Relaxed crystal structures

BeGeN2 (Pna21), relaxed in r2SCANh:
{"group": "Pna2_1", "cell": {"a": 5.133, "b": 5.891, "c": 4.823}, "sites": [["Be", "4a", 0.0802, 0.1251, 0], ["Ge", "4a", 0.0902, 0.6246, -0.0003], ["N", "4a", 0.074, 0.1174, 0.3664], ["N", "4a", 0.0889, 0.6322, 0.3853]]}

MgBe7Ge8N16 (P1), relaxed in r2SCANh:
{"group": "P1", "cell": {"a": 7.702, "b": 7.116, "c": 7.915, "alpha": 61.43, "beta": 54.17, "gamma": 64.36}, "sites": [["Mg", "1a", 0.0182, 0.9722, 0.1076], ["Be", "1a", 0.523, 0.4799, 0.6024], ["Be", "1a", 0.2305, 0.2776, 0.6458], ["Be", "1a", 0.725, 0.7721, 0.1439], ["Be", "1a", 0.8921, 0.1064, 0.4811], ["Be", "1a", 0.4006, 0.598, 0.9815], ["Be", "1a", 0.3532, 0.1463, 0.2724], ["Be", "1a", 0.8521, 0.6462, 0.7733], ["Ge", "1a", 0.2701, 0.7296, 0.3583], ["Ge", "1a", 0.7656, 0.2344, 0.8558], ["Ge", "1a", 0.4878, 0.0215, 0.8903], ["Ge", "1a", 0.9837, 0.5094, 0.399], ["Ge", "1a", 0.6379, 0.36, 0.2365], ["Ge", "1a", 0.1407, 0.8579, 0.7259], ["Ge", "1a", 0.1089, 0.3988, 0.0163], ["Ge", "1a", 0.5986, 0.8928, 0.5273], ["N", "1a", 0.2216, 0.1789, 0.8972], ["N", "1a", 0.8995, 0.952, 0.9546], ["N", "1a", 0.1881, 0.683, 0.2082], ["N", "1a", 0.7775, 0.0923, 0.3554], ["N", "1a", 0.71, 0.6668, 0.4107], ["N", "1a", 0.4135, 0.4601, 0.471], ["N", "1a", 0.0867, 0.2784, 0.2946], ["N", "1a", 0.5851, 0.7803, 0.7998], ["N", "1a", 0.533, 0.3328, 0.0894], ["N", "1a", 0.0293, 0.8361, 0.5838], ["N", "1a", 0.4619, 0.9212, 0.168], ["N", "1a", 0.9633, 0.4188, 0.6715], ["N", "1a", 0.671, 0.2213, 0.696], ["N", "1a", 0.8325, 0.5495, 0.0369], ["N", "1a", 0.3286, 0.053, 0.5376], ["N", "1a", 0.3016, 0.5894, 0.8286]]}

CdBe7Ge8N16 (P1), relaxed in r2SCANh:
{"group": "P1", "cell": {"a": 7.753, "b": 7.165, "c": 7.961, "alpha": 61.48, "beta": 54.2, "gamma": 64.28}, "sites": [["Cd", "1a", 0.0213, 0.9769, 0.104], ["Be", "1a", 0.5229, 0.4809, 0.6022], ["Be", "1a", 0.2333, 0.2826, 0.6418], ["Be", "1a", 0.7224, 0.7709, 0.1433], ["Be", "1a", 0.8899, 0.1081, 0.483], ["Be", "1a", 0.4022, 0.5957, 0.9829], ["Be", "1a", 0.353, 0.1458, 0.2722], ["Be", "1a", 0.8521, 0.6453, 0.7736], ["Ge", "1a", 0.2705, 0.7298, 0.3576], ["Ge", "1a", 0.7657, 0.2354, 0.8552], ["Ge", "1a", 0.4932, 0.024, 0.8872], ["Ge", "1a", 0.9821, 0.5062, 0.402], ["Ge", "1a", 0.6361, 0.3613, 0.2377], ["Ge", "1a", 0.1403, 0.8583, 0.7225], ["Ge", "1a", 0.1101, 0.4037, 0.0152], ["Ge", "1a", 0.5941, 0.8918, 0.5321], ["N", "1a", 0.236, 0.1939, 0.8822], ["N", "1a", 0.8915, 0.9491, 0.9463], ["N", "1a", 0.1964, 0.6644, 0.2148], ["N", "1a", 0.7611, 0.0975, 0.3729], ["N", "1a", 0.7097, 0.6676, 0.412], ["N", "1a", 0.4147, 0.4645, 0.4691], ["N", "1a", 0.0858, 0.2783, 0.2938], ["N", "1a", 0.5836, 0.7807, 0.8025], ["N", "1a", 0.5355, 0.3297, 0.09], ["N", "1a", 0.0294, 0.8354, 0.5813], ["N", "1a", 0.4596, 0.9218, 0.1675], ["N", "1a", 0.9631, 0.4175, 0.673], ["N", "1a", 0.6722, 0.2252, 0.695], ["N", "1a", 0.8328, 0.5468, 0.0375], ["N", "1a", 0.3263, 0.0528, 0.5386], ["N", "1a", 0.3006, 0.5936, 0.8288]]}

Be15In2Ge15N32 (P1), relaxed in r2SCANh:
{"group": "P1", "cell": {"a": 7.917, "b": 7.932, "c": 9.763, "alpha": 90, "beta": 89.97, "gamma": 97.92}, "sites": [["In", "1a", 0.9725, 0.098, -0.0023], ["In", "1a", 0.364, 0.2325, 0.4991], ["Be", "1a", 0.9751, 0.1055, 0.4999], ["Be", "1a", 0.4776, 0.6038, 0.0009], ["Be", "1a", 0.4836, 0.6053, 0.4974], ["Be", "1a", 0.0226, 0.8934, 0.2584], ["Be", "1a", 0.023, 0.8878, 0.7446], ["Be", "1a", 0.5284, 0.4061, 0.2521], ["Be", "1a", 0.5202, 0.3979, 0.7535], ["Be", "1a", 0.1085, 0.4829, 0.0012], ["Be", "1a", 0.1009, 0.4777, 0.4994], ["Be", "1a", 0.5929, 0.9756, -0.0003], ["Be", "1a", 0.5977, 0.9721, 0.4988], ["Be", "1a", 0.8999, 0.5233, 0.2515], ["Be", "1a", 0.8969, 0.5206, 0.7487], ["Be", "1a", 0.395, 0.0152, 0.2513], ["Be", "1a", 0.3934, 0.0229, 0.7544], ["Ge", "1a", 0.7259, 0.3592, 0.0011], ["Ge", "1a", 0.7357, 0.3661, 0.4978], ["Ge", "1a", 0.2363, 0.8473, 0.0025], ["Ge", "1a", 0.2353, 0.8513, 0.4987], ["Ge", "1a", 0.7588, 0.1435, 0.2594], ["Ge", "1a", 0.7586, 0.1454, 0.7401], ["Ge", "1a", 0.2683, 0.6412, 0.2521], ["Ge", "1a", 0.2693, 0.6434, 0.7489], ["Ge", "1a", 0.3624, 0.2352, 0.0029], ["Ge", "1a", 0.8524, 0.7181, 0.0004], ["Ge", "1a", 0.8583, 0.7327, 0.4995], ["Ge", "1a", 0.1413, 0.2722, 0.2593], ["Ge", "1a", 0.1486, 0.2729, 0.7466], ["Ge", "1a", 0.6432, 0.7691, 0.251], ["Ge", "1a", 0.6429, 0.7673, 0.7487], ["N", "1a", 0.9745, 0.0939, 0.2089], ["N", "1a", 0.9772, 0.0978, 0.6923], ["N", "1a", 0.4789, 0.6009, 0.1825], ["N", "1a", 0.4791, 0.5968, 0.6838], ["N", "1a", 0.0236, 0.9022, 0.438], ["N", "1a", 0.0261, 0.868, 0.9247], ["N", "1a", 0.5412, 0.4265, 0.4253], ["N", "1a", 0.5219, 0.4094, 0.9382], ["N", "1a", 0.0976, 0.4789, 0.1832], ["N", "1a", 0.0971, 0.4808, 0.6841], ["N", "1a", 0.5983, 0.9787, 0.182], ["N", "1a", 0.5921, 0.9754, 0.6828], ["N", "1a", 0.9087, 0.5266, 0.433], ["N", "1a", 0.9022, 0.5127, 0.9338], ["N", "1a", 0.4074, -0.0035, 0.425], ["N", "1a", 0.3958, 0.0188, 0.9385], ["N", "1a", 0.7307, 0.3581, 0.1919], ["N", "1a", 0.7275, 0.3634, 0.69], ["N", "1a", 0.2246, 0.8556, 0.1923], ["N", "1a", 0.2286, 0.858, 0.6909], ["N", "1a", 0.7635, 0.1425, 0.4484], ["N", "1a", 0.736, 0.1436, 0.9318], ["N", "1a", 0.2721, 0.6339, 0.4426], ["N", "1a", 0.2769, 0.6385, 0.9415], ["N", "1a", 0.3563, 0.2279, 0.1957], ["N", "1a", 0.364, 0.2279, 0.7128], ["N", "1a", 0.8587, 0.727, 0.1916], ["N", "1a", 0.8581, 0.7263, 0.691], ["N", "1a", 0.1176, 0.2757, 0.4445], ["N", "1a", 0.1579, 0.2939, 0.9386], ["N", "1a", 0.6459, 0.776, 0.4416], ["N", "1a", 0.6421, 0.772, 0.9413]]}

Be15In2Ge15N32 (P1), relaxed in PBEsol:
{"group": "P1", "cell": {"a": 7.929, "b": 7.944, "c": 9.788, "alpha": 90, "beta": 89.97, "gamma": 97.91}, "sites": [["In", "1a", 0.9729, 0.0983, -0.0017], ["In", "1a", 0.3643, 0.2327, 0.4995], ["Be", "1a", 0.975, 0.1047, 0.5003], ["Be", "1a", 0.4779, 0.6041, 0.0008], ["Be", "1a", 0.4833, 0.6056, 0.4977], ["Be", "1a", 0.0224, 0.8926, 0.2583], ["Be", "1a", 0.0229, 0.8883, 0.7442], ["Be", "1a", 0.5276, 0.405, 0.2514], ["Be", "1a", 0.5209, 0.3982, 0.7534], ["Be", "1a", 0.1084, 0.4834, 0.0012], ["Be", "1a", 0.1014, 0.4781, 0.4996], ["Be", "1a", 0.5932, 0.9749, -0.0002], ["Be", "1a", 0.5981, 0.9726, 0.4991], ["Be", "1a", 0.8997, 0.5229, 0.2514], ["Be", "1a", 0.8969, 0.5207, 0.7488], ["Be", "1a", 0.3951, 0.0156, 0.2507], ["Be", "1a", 0.3934, 0.0221, 0.7542], ["Ge", "1a", 0.7267, 0.3595, 0.0011], ["Ge", "1a", 0.7357, 0.3661, 0.4978], ["Ge", "1a", 0.2365, 0.8476, 0.0026], ["Ge", "1a", 0.2356, 0.8518, 0.4986], ["Ge", "1a", 0.7584, 0.1433, 0.2596], ["Ge", "1a", 0.7586, 0.1452, 0.7397], ["Ge", "1a", 0.2682, 0.6411, 0.2522], ["Ge", "1a", 0.2691, 0.6434, 0.7488], ["Ge", "1a", 0.3631, 0.2353, 0.0022], ["Ge", "1a", 0.8524, 0.7183, 0.0006], ["Ge", "1a", 0.8584, 0.7325, 0.4995], ["Ge", "1a", 0.1419, 0.2723, 0.2595], ["Ge", "1a", 0.1485, 0.2725, 0.7457], ["Ge", "1a", 0.6429, 0.7686, 0.2512], ["Ge", "1a", 0.6428, 0.767, 0.7486], ["N", "1a", 0.9749, 0.0924, 0.2092], ["N", "1a", 0.9774, 0.0961, 0.6905], ["N", "1a", 0.479, 0.5993, 0.1815], ["N", "1a", 0.4792, 0.5953, 0.6828], ["N", "1a", 0.0233, 0.9034, 0.4373], ["N", "1a", 0.0261, 0.8687, 0.9234], ["N", "1a", 0.5407, 0.4272, 0.4245], ["N", "1a", 0.5224, 0.4109, 0.9369], ["N", "1a", 0.0963, 0.479, 0.1823], ["N", "1a", 0.0957, 0.4811, 0.683], ["N", "1a", 0.597, 0.9786, 0.1812], ["N", "1a", 0.5905, 0.9753, 0.6819], ["N", "1a", 0.9102, 0.5262, 0.4321], ["N", "1a", 0.904, 0.5128, 0.9328], ["N", "1a", 0.4088, -0.003, 0.4241], ["N", "1a", 0.3973, 0.0184, 0.9373], ["N", "1a", 0.7308, 0.3595, 0.1926], ["N", "1a", 0.7275, 0.3648, 0.6907], ["N", "1a", 0.2246, 0.8571, 0.193], ["N", "1a", 0.2287, 0.8595, 0.6915], ["N", "1a", 0.7637, 0.141, 0.4495], ["N", "1a", 0.7356, 0.1422, 0.932], ["N", "1a", 0.2725, 0.6329, 0.4434], ["N", "1a", 0.277, 0.6373, 0.9421], ["N", "1a", 0.3584, 0.2279, 0.1958], ["N", "1a", 0.3656, 0.2277, 0.7132], ["N", "1a", 0.8602, 0.7269, 0.1925], ["N", "1a", 0.8594, 0.7259, 0.6916], ["N", "1a", 0.1171, 0.2757, 0.4454], ["N", "1a", 0.1575, 0.2948, 0.9384], ["N", "1a", 0.6444, 0.776, 0.4426], ["N", "1a", 0.6405, 0.772, 0.9421]]}

Be15In2Ge15N32 (P1), relaxed in r2SCANh:
{"group": "P1", "cell": {"a": 7.132, "b": 9.312, "c": 9.305, "alpha": 79.9, "beta": 87.24, "gamma": 87.22}, "sites": [["In", "1a", 0.0417, 0.0818, 0.9566], ["In", "1a", 0.4538, 0.5383, 0.4139], ["Be", "1a", 0.5339, 0.3304, 0.2058], ["Be", "1a", 0.0381, 0.5849, 0.4597], ["Be", "1a", 0.5416, 0.8318, 0.7064], ["Be", "1a", 0.7051, 0.0421, 0.1725], ["Be", "1a", 0.2097, 0.2928, 0.4112], ["Be", "1a", 0.7106, 0.5414, 0.668], ["Be", "1a", 0.21, 0.7833, 0.92], ["Be", "1a", 0.2944, 0.3381, 0.9578], ["Be", "1a", 0.7901, 0.5865, 0.2097], ["Be", "1a", 0.2862, 0.8321, 0.4614], ["Be", "1a", 0.7905, 0.0837, 0.699], ["Be", "1a", 0.9588, 0.5405, 0.9172], ["Be", "1a", 0.4656, 0.7941, 0.1674], ["Be", "1a", 0.9587, 0.0425, 0.4157], ["Be", "1a", 0.4673, 0.293, 0.668], ["Ge", "1a", 0.0478, 0.3438, 0.7008], ["Ge", "1a", 0.542, 0.5853, 0.9596], ["Ge", "1a", 0.0457, 0.8262, 0.2197], ["Ge", "1a", 0.5481, 0.0847, 0.4604], ["Ge", "1a", 0.6991, 0.2986, 0.9105], ["Ge", "1a", 0.205, 0.5366, 0.1635], ["Ge", "1a", 0.7053, 0.7929, 0.4135], ["Ge", "1a", 0.2121, 0.0421, 0.655], ["Ge", "1a", 0.298, 0.0845, 0.2166], ["Ge", "1a", 0.7959, 0.3349, 0.4648], ["Ge", "1a", 0.2924, 0.5879, 0.71], ["Ge", "1a", 0.7906, 0.8239, 0.9605], ["Ge", "1a", 0.9498, 0.2977, 0.1719], ["Ge", "1a", 0.9583, 0.7887, 0.6641], ["Ge", "1a", 0.4697, 0.0394, 0.9134], ["N", "1a", 0.8273, 0.1839, 0.0635], ["N", "1a", 0.343, 0.4041, 0.2873], ["N", "1a", 0.8491, 0.6717, 0.5519], ["N", "1a", 0.3488, 0.9248, 0.8037], ["N", "1a", 0.0261, 0.8593, 0.0173], ["N", "1a", 0.53, 0.1353, 0.2608], ["N", "1a", 0.0325, 0.3926, 0.5018], ["N", "1a", 0.5267, 0.6409, 0.7578], ["N", "1a", 0.0985, 0.4258, 0.0427], ["N", "1a", 0.6194, 0.6924, 0.2818], ["N", "1a", 0.103, 0.9283, 0.5434], ["N", "1a", 0.611, 0.1756, 0.7943], ["N", "1a", 0.7761, 0.6257, 0.0134], ["N", "1a", 0.2794, 0.8825, 0.2632], ["N", "1a", 0.7801, 0.1312, 0.5107], ["N", "1a", 0.2796, 0.3831, 0.7633], ["N", "1a", 0.8569, 0.4346, 0.8031], ["N", "1a", 0.3523, 0.6821, 0.0532], ["N", "1a", 0.8561, 0.9355, 0.3028], ["N", "1a", 0.3568, 0.1858, 0.5492], ["N", "1a", 0.0123, 0.1434, 0.7351], ["N", "1a", 0.5111, 0.3875, 0.0108], ["N", "1a", 0.0174, 0.6286, 0.2683], ["N", "1a", 0.5139, 0.8848, 0.5162], ["N", "1a", 0.0972, 0.175, 0.3075], ["N", "1a", 0.6177, 0.4172, 0.5766], ["N", "1a", 0.1001, 0.6769, 0.8115], ["N", "1a", 0.6078, 0.927, 0.0564], ["N", "1a", 0.2973, 0.1475, 0.015], ["N", "1a", 0.7589, 0.3934, 0.2643], ["N", "1a", 0.2426, 0.6508, 0.5179], ["N", "1a", 0.7672, 0.8894, 0.7597]]}

Be15Sn2Ge15N32 (P1), relaxed in r2SCANh:
{"group": "P1", "cell": {"a": 7.152, "b": 9.341, "c": 9.275, "alpha": 79.79, "beta": 87.66, "gamma": 87.32}, "sites": [["Sn", "1a", 0.0528, 0.0767, 0.9885], ["Sn", "1a", 0.4557, 0.5405, 0.4123], ["Be", "1a", 0.5299, 0.3276, 0.2048], ["Be", "1a", 0.0362, 0.5848, 0.4589], ["Be", "1a", 0.5422, 0.8322, 0.7058], ["Be", "1a", 0.6956, 0.0445, 0.1728], ["Be", "1a", 0.2062, 0.2912, 0.4159], ["Be", "1a", 0.7128, 0.5432, 0.6688], ["Be", "1a", 0.2127, 0.7817, 0.9175], ["Be", "1a", 0.3021, 0.3405, 0.954], ["Be", "1a", 0.7933, 0.5858, 0.2094], ["Be", "1a", 0.2906, 0.8335, 0.4607], ["Be", "1a", 0.7937, 0.0833, 0.7025], ["Be", "1a", 0.9576, 0.5393, 0.9173], ["Be", "1a", 0.4645, 0.7947, 0.1672], ["Be", "1a", 0.9578, 0.045, 0.4174], ["Be", "1a", 0.4653, 0.2909, 0.6671], ["Ge", "1a", 0.0473, 0.34, 0.7085], ["Ge", "1a", 0.542, 0.5874, 0.9602], ["Ge", "1a", 0.0494, 0.8347, 0.2154], ["Ge", "1a", 0.5427, 0.085, 0.459], ["Ge", "1a", 0.6926, 0.3007, 0.9091], ["Ge", "1a", 0.1999, 0.5397, 0.1619], ["Ge", "1a", 0.7075, 0.7956, 0.4148], ["Ge", "1a", 0.2123, 0.0406, 0.6625], ["Ge", "1a", 0.2766, 0.081, 0.2067], ["Ge", "1a", 0.7972, 0.3327, 0.4648], ["Ge", "1a", 0.2939, 0.5866, 0.7107], ["Ge", "1a", 0.7909, 0.8221, 0.9588], ["Ge", "1a", 0.9459, 0.2966, 0.174], ["Ge", "1a", 0.9585, 0.7898, 0.665], ["Ge", "1a", 0.4802, 0.0405, 0.9085], ["N", "1a", 0.8143, 0.1886, 0.0621], ["N", "1a", 0.3426, 0.4101, 0.2919], ["N", "1a", 0.8517, 0.6719, 0.552], ["N", "1a", 0.3558, 0.9218, 0.8037], ["N", "1a", 0.0271, 0.8511, 0.0085], ["N", "1a", 0.5167, 0.1353, 0.2601], ["N", "1a", 0.0299, 0.3908, 0.5081], ["N", "1a", 0.528, 0.6409, 0.7568], ["N", "1a", 0.0972, 0.4242, 0.0443], ["N", "1a", 0.6182, 0.6884, 0.2859], ["N", "1a", 0.104, 0.9287, 0.5462], ["N", "1a", 0.6181, 0.1778, 0.787], ["N", "1a", 0.776, 0.6248, 0.014], ["N", "1a", 0.2874, 0.8741, 0.2705], ["N", "1a", 0.778, 0.1311, 0.5127], ["N", "1a", 0.2814, 0.3848, 0.7616], ["N", "1a", 0.8543, 0.4348, 0.8028], ["N", "1a", 0.3526, 0.6822, 0.0539], ["N", "1a", 0.8533, 0.9363, 0.3033], ["N", "1a", 0.354, 0.1851, 0.5528], ["N", "1a", 0.0177, 0.137, 0.7572], ["N", "1a", 0.5096, 0.393, 0.0108], ["N", "1a", 0.0159, 0.6321, 0.2675], ["N", "1a", 0.5147, 0.8843, 0.5168], ["N", "1a", 0.0945, 0.182, 0.316], ["N", "1a", 0.6131, 0.4208, 0.5708], ["N", "1a", 0.1023, 0.6744, 0.8091], ["N", "1a", 0.611, 0.9244, 0.0559], ["N", "1a", 0.3275, 0.1593, -0.0007], ["N", "1a", 0.7563, 0.3943, 0.2654], ["N", "1a", 0.2502, 0.6473, 0.5147], ["N", "1a", 0.7665, 0.8885, 0.7582]]}

NaBe7Ge7PN16 (P1), relaxed in r2SCANh:
{"group": "P1", "cell": {"a": 7.056, "b": 6.015, "c": 7.075, "alpha": 89.94, "beta": 93.52, "gamma": 90.08}, "sites": [["Na", "1a", 0.0419, 0.1272, 0.953], ["P", "1a", 0.0326, 0.6256, 0.958], ["Be", "1a", 0.5392, 0.125, 0.46], ["Be", "1a", 0.211, 0.8794, 0.2956], ["Be", "1a", 0.7097, 0.8675, 0.7896], ["Be", "1a", 0.2951, 0.3689, 0.7069], ["Be", "1a", 0.7911, 0.3839, 0.21], ["Be", "1a", 0.455, 0.625, 0.0346], ["Be", "1a", 0.9547, 0.6264, 0.5438], ["Ge", "1a", 0.5453, 0.6251, 0.4547], ["Ge", "1a", 0.2056, 0.3773, 0.2958], ["Ge", "1a", 0.7051, 0.3836, 0.7931], ["Ge", "1a", 0.2939, 0.8744, 0.7058], ["Ge", "1a", 0.7941, 0.8637, 0.2049], ["Ge", "1a", 0.4619, 0.1245, 0.0482], ["Ge", "1a", 0.9569, 0.1258, 0.5356], ["N", "1a", 0.2501, 0.1171, 0.1783], ["N", "1a", 0.7269, 0.1209, 0.6528], ["N", "1a", 0.8886, 0.836, 0.9706], ["N", "1a", 0.3983, 0.872, 0.4735], ["N", "1a", 0.4707, 0.3801, 0.8965], ["N", "1a", 0.9696, 0.3879, 0.3955], ["N", "1a", 0.6371, 0.6168, 0.22], ["N", "1a", 0.1317, 0.6232, 0.7455], ["N", "1a", 0.2132, 0.6283, 0.1303], ["N", "1a", 0.735, 0.6333, 0.6445], ["N", "1a", 0.8906, 0.4161, 0.9883], ["N", "1a", 0.4009, 0.3785, 0.4873], ["N", "1a", 0.4852, 0.8683, 0.8996], ["N", "1a", 0.9851, 0.8642, 0.3979], ["N", "1a", 0.1685, 0.1349, 0.6932], ["N", "1a", 0.6626, 0.1289, 0.2324]]}

Be15Sc2Ge15N32 (P1), relaxed in r2SCANh:
{"group": "P1", "cell": {"a": 7.113, "b": 9.299, "c": 9.292, "alpha": 80.06, "beta": 86.96, "gamma": 86.93}, "sites": [["Sc", "1a", 0.0503, 0.0768, 0.9514], ["Sc", "1a", 0.4607, 0.5342, 0.41], ["Be", "1a", 0.533, 0.3299, 0.205], ["Be", "1a", 0.0415, 0.5843, 0.4587], ["Be", "1a", 0.542, 0.832, 0.7066], ["Be", "1a", 0.7077, 0.0411, 0.1712], ["Be", "1a", 0.2095, 0.2934, 0.4107], ["Be", "1a", 0.7113, 0.5421, 0.6677], ["Be", "1a", 0.2088, 0.7827, 0.9204], ["Be", "1a", 0.2942, 0.3381, 0.9577], ["Be", "1a", 0.79, 0.5868, 0.2097], ["Be", "1a", 0.2888, 0.8304, 0.4603], ["Be", "1a", 0.7895, 0.084, 0.6994], ["Be", "1a", 0.9595, 0.5408, 0.9168], ["Be", "1a", 0.4648, 0.7937, 0.1682], ["Be", "1a", 0.9588, 0.0422, 0.4158], ["Be", "1a", 0.4668, 0.2938, 0.668], ["Ge", "1a", 0.0481, 0.3442, 0.7008], ["Ge", "1a", 0.5427, 0.5847, 0.9594], ["Ge", "1a", 0.0457, 0.8264, 0.2193], ["Ge", "1a", 0.5487, 0.0849, 0.4596], ["Ge", "1a", 0.7028, 0.2968, 0.9103], ["Ge", "1a", 0.205, 0.5362, 0.1636], ["Ge", "1a", 0.7055, 0.7918, 0.4139], ["Ge", "1a", 0.2107, 0.0433, 0.6536], ["Ge", "1a", 0.2981, 0.0847, 0.2164], ["Ge", "1a", 0.7965, 0.3346, 0.4653], ["Ge", "1a", 0.2953, 0.5873, 0.7072], ["Ge", "1a", 0.7905, 0.8238, 0.9611], ["Ge", "1a", 0.9504, 0.2962, 0.1702], ["Ge", "1a", 0.9593, 0.7885, 0.6639], ["Ge", "1a", 0.4692, 0.0406, 0.9143], ["N", "1a", 0.8378, 0.1798, 0.0585], ["N", "1a", 0.3436, 0.4053, 0.2876], ["N", "1a", 0.8515, 0.6716, 0.5517], ["N", "1a", 0.3437, 0.9274, 0.8059], ["N", "1a", 0.0248, 0.8607, 0.0175], ["N", "1a", 0.5313, 0.1352, 0.2596], ["N", "1a", 0.0327, 0.3927, 0.5017], ["N", "1a", 0.5276, 0.6417, 0.758], ["N", "1a", 0.0985, 0.4264, 0.0425], ["N", "1a", 0.6172, 0.6904, 0.2844], ["N", "1a", 0.1038, 0.9275, 0.543], ["N", "1a", 0.6102, 0.1759, 0.7938], ["N", "1a", 0.7763, 0.6257, 0.0137], ["N", "1a", 0.2794, 0.8826, 0.2631], ["N", "1a", 0.7801, 0.1312, 0.5111], ["N", "1a", 0.2801, 0.3829, 0.7634], ["N", "1a", 0.8566, 0.4357, 0.8027], ["N", "1a", 0.3519, 0.682, 0.0533], ["N", "1a", 0.8554, 0.9353, 0.3035], ["N", "1a", 0.3564, 0.1865, 0.5487], ["N", "1a", 0.0115, 0.1442, 0.7367], ["N", "1a", 0.5127, 0.3864, 0.0106], ["N", "1a", 0.0166, 0.6288, 0.2684], ["N", "1a", 0.5141, 0.8853, 0.5169], ["N", "1a", 0.0968, 0.1753, 0.3083], ["N", "1a", 0.6157, 0.4195, 0.5744], ["N", "1a", 0.1015, 0.6767, 0.8104], ["N", "1a", 0.6063, 0.9268, 0.057], ["N", "1a", 0.2932, 0.1473, 0.0153], ["N", "1a", 0.7574, 0.3931, 0.2644], ["N", "1a", 0.2525, 0.6466, 0.5138], ["N", "1a", 0.7666, 0.8897, 0.7601]]}

CdBe7Ge7SiN16 (P1), relaxed in r2SCANh:
{"group": "P1", "cell": {"a": 7.726, "b": 7.133, "c": 7.933, "alpha": 61.53, "beta": 54.07, "gamma": 64.28}, "sites": [["Cd", "1a", 0.0219, 0.9748, 0.1032], ["Be", "1a", 0.5222, 0.4821, 0.6022], ["Be", "1a", 0.2325, 0.2851, 0.6413], ["Be", "1a", 0.7205, 0.7682, 0.145], ["Be", "1a", 0.892, 0.1076, 0.4808], ["Be", "1a", 0.4031, 0.5962, 0.9846], ["Be", "1a", 0.3513, 0.143, 0.2745], ["Be", "1a", 0.8556, 0.644, 0.7707], ["Si", "1a", 0.272, 0.7274, 0.3577], ["Ge", "1a", 0.7651, 0.2347, 0.8555], ["Ge", "1a", 0.4919, 0.0209, 0.8907], ["Ge", "1a", 0.9851, 0.5079, 0.4018], ["Ge", "1a", 0.6335, 0.3639, 0.2379], ["Ge", "1a", 0.1415, 0.857, 0.7196], ["Ge", "1a", 0.1103, 0.4037, 0.0155], ["Ge", "1a", 0.5944, 0.8927, 0.5317], ["N", "1a", 0.2367, 0.1941, 0.8812], ["N", "1a", 0.8905, 0.9471, 0.9457], ["N", "1a", 0.2009, 0.6678, 0.2214], ["N", "1a", 0.7607, 0.1001, 0.3717], ["N", "1a", 0.712, 0.6676, 0.4111], ["N", "1a", 0.4096, 0.4767, 0.4649], ["N", "1a", 0.0863, 0.2795, 0.2941], ["N", "1a", 0.5861, 0.7794, 0.8015], ["N", "1a", 0.5337, 0.3284, 0.0914], ["N", "1a", 0.0423, 0.8297, 0.5699], ["N", "1a", 0.4507, 0.9121, 0.1759], ["N", "1a", 0.963, 0.4162, 0.6744], ["N", "1a", 0.6718, 0.2233, 0.6955], ["N", "1a", 0.8334, 0.5471, 0.0363], ["N", "1a", 0.3262, 0.054, 0.5385], ["N", "1a", 0.3011, 0.5943, 0.8303]]}

BeSiN2 (Pna21), relaxed in r2SCANh:
{"group": "Pna2_1", "cell": {"a": 4.962, "b": 5.73, "c": 4.662}, "sites": [["Be", "4a", 0.0829, 0.1252, 0], ["Si", "4a", 0.0852, 0.6251, -0.0004], ["N", "4a", 0.0847, 0.1282, 0.3796], ["N", "4a", 0.079, 0.622, 0.374]]}
